Relaxed point defects in TlAg3Al4O12 (Im-3)

Each is one defect in a periodic cell, named by the atoms that it adds and removes. Nearby atoms may have rearranged, and its site needn't be the most stable one. Unless it was free, the lattice is the bulk crystal's, which may come from another functional.

One O vacancy (Ag12Al16O47Tl4), relaxed in r2SCAN:
79
Lattice="7.3043 7.3043 0 0 -7.3043 7.3043 7.3043 0 -7.3043" pbc="T T T"
O 9.585 3.633 -5.822
O 12.303 3.663 -5.818
Al 9.368 1.81 -5.452
Al 12.774 5.497 -5.499
O 5.977 0.088 -5.214
O 8.632 0.088 -5.214
O 11.057 1.488 -4.971
O 10.95 5.817 -4.999
Ag 7.304 0.058 -3.685
O 8.788 2.298 -3.728
O 13.118 5.037 -3.681
Ag 7.304 -3.616 -3.639
O 13.149 2.324 -3.626
Tl 11.023 3.699 -3.607
O 8.819 4.986 -3.644
Ag 10.928 7.295 -3.629
O 10.969 1.506 -2.294
O 10.984 5.801 -2.291
O 5.925 0.051 -2.22
O 8.683 0.051 -2.22
Al 5.542 -1.8 -1.824
Al 9.066 -1.8 -1.824
Al 5.483 1.835 -1.841
Al 9.125 1.835 -1.841
Al 12.808 1.814 -1.799
Al 9.146 5.47 -1.835
O 9.618 3.651 -1.514
O 12.34 3.658 -1.504
O 7.304 -2.016 -1.388
O 7.304 2.197 -1.387
O 7.304 5.149 -1.364
O 7.304 -5.355 -1.235
Tl 7.304 7.236 -0.061
Ag 3.667 -3.644 -0.014
Ag 10.942 -3.644 -0.014
O 5.151 -1.352 0.005
O 9.457 -1.352 0.005
O 2.168 -1.347 -0.008
O 12.441 -1.347 -0.008
Tl 7.304 -0.092 -0.005
Ag 3.676 0.004 -0.004
Ag 10.933 0.004 -0.004
O 5.18 1.346 -0.007
O 9.428 1.346 -0.007
O 2.189 1.386 0.035
O 12.42 1.386 0.035
Ag 7.304 3.667 -0.016
Ag 7.304 -3.802 0.176
O 7.304 2.194 1.349
O 7.304 5.183 1.33
O 7.304 -2.103 1.444
O 5.023 -3.671 1.482
O 2.306 -3.641 1.487
Al 1.834 -1.808 1.805
Al 5.512 -1.819 1.836
Al 9.096 -1.819 1.836
Al 5.525 1.839 1.824
Al 9.083 1.839 1.824
Al 5.241 -5.494 1.852
O 5.956 0.023 2.175
O 8.653 0.023 2.175
O 3.551 -5.817 2.333
O 3.658 -1.487 2.305
O 5.821 -5.006 3.576
Ag 7.304 -3.649 3.602
O 1.491 -2.267 3.623
O 1.459 -4.981 3.679
Tl 3.585 -3.605 3.697
O 5.79 -2.318 3.66
Ag 3.68 -0.009 3.676
Ag 7.304 -0.005 3.655
O 3.64 -5.798 5.01
O 3.625 -1.503 5.013
O 5.918 -0.029 5.125
O 8.691 -0.029 5.125
Al 1.801 -5.49 5.505
Al 5.462 -1.835 5.469
O 4.991 -3.654 5.791
O 2.269 -3.646 5.801
